Relaxed crystal structures

Cu3Te2Se (Cmcm), relaxed in r2SCAN+rVV10:
{"group": "Cmcm", "cell": {"a": 3.681, "b": 13.598, "c": 11.139}, "sites": [["Cu", "4c", 0, 0.758, 0.25], ["Cu", "8f", 0, 0.256, 0.0823], ["Se", "4c", 0, 0.3694, 0.25], ["Te", "8f", 0, 0.381, 0.5921]]}

CuTe (Cmcm), relaxed in r2SCAN+rVV10:
{"group": "Cmcm", "cell": {"a": 3.232, "b": 14.772, "c": 3.959}, "sites": [["Cu", "4c", 0, 0.7332, 0.25], ["Te", "4c", 0, 0.3793, 0.25]]}

Li2Sb (Cmcm), relaxed in r2SCAN+rVV10:
{"group": "Cmcm", "cell": {"a": 3.209, "b": 18.924, "c": 8.032}, "sites": [["Sb", "4c", 0, 0.0665, 0.25], ["Sb", "4c", 0, 0.3206, 0.25], ["Li", "8f", 0, 0.1906, 0.4342], ["Li", "8f", 0, 0.0638, 0.5888]]}

Li2Sb (Cmcm), relaxed in r2SCAN+rVV10:
{"group": "Cmcm", "cell": {"a": 3.207, "b": 19.048, "c": 7.728}, "sites": [["Sb", "4c", 0, 0.0537, 0.25], ["Sb", "4c", 0, 0.31, 0.25], ["Li", "8f", 0, 0.1853, 0.4425], ["Li", "8f", 0, 0.5625, 0.5731]]}

Li2Bi (Cmcm), relaxed in r2SCAN+rVV10:
{"group": "Cmcm", "cell": {"a": 3.323, "b": 19.486, "c": 7.91}, "sites": [["Bi", "4c", 0, 0.0527, 0.25], ["Bi", "4c", 0, 0.3094, 0.25], ["Li", "8f", 0, 0.1849, 0.4422], ["Li", "8f", 0, 0.563, 0.5735]]}

LiTe (Cmcm), relaxed in r2SCAN+rVV10:
{"group": "Cmcm", "cell": {"a": 3.115, "b": 13.952, "c": 14.474}, "sites": [["Te", "4c", 0, 0.1262, 0.25], ["Te", "8f", 0, 0.6121, 0.5704], ["Li", "4c", 0, 0.4601, 0.25], ["Li", "8f", 0, 0.1851, 0.4254]]}

LiTe (Imm2), relaxed in r2SCAN+rVV10:
{"group": "Imm2", "cell": {"a": 3.064, "b": 4.252, "c": 7.894}, "sites": [["Te", "2a", 0, 0, 0], ["Li", "2a", 0, 0, 0.3479]]}

Li2Bi (Cmcm), relaxed in r2SCAN+rVV10:
{"group": "Cmcm", "cell": {"a": 3.322, "b": 18.048, "c": 8.525}, "sites": [["Bi", "4c", 0, 0.0698, 0.25], ["Bi", "4c", 0, 0.3134, 0.25], ["Li", "8f", 0, 0.6884, 0.4099], ["Li", "8f", 0, 0.0709, 0.5855]]}

Cu3SeS2 (Cmcm), relaxed in r2SCAN+rVV10:
{"group": "Cmcm", "cell": {"a": 3.816, "b": 6.758, "c": 16.423}, "sites": [["Cu", "4c", 0, 0.0919, 0.25], ["Cu", "8f", 0, 0.1568, 0.6023], ["Se", "4c", 0, 0.7636, 0.25], ["S", "8f", 0, 0.4909, 0.5643]]}
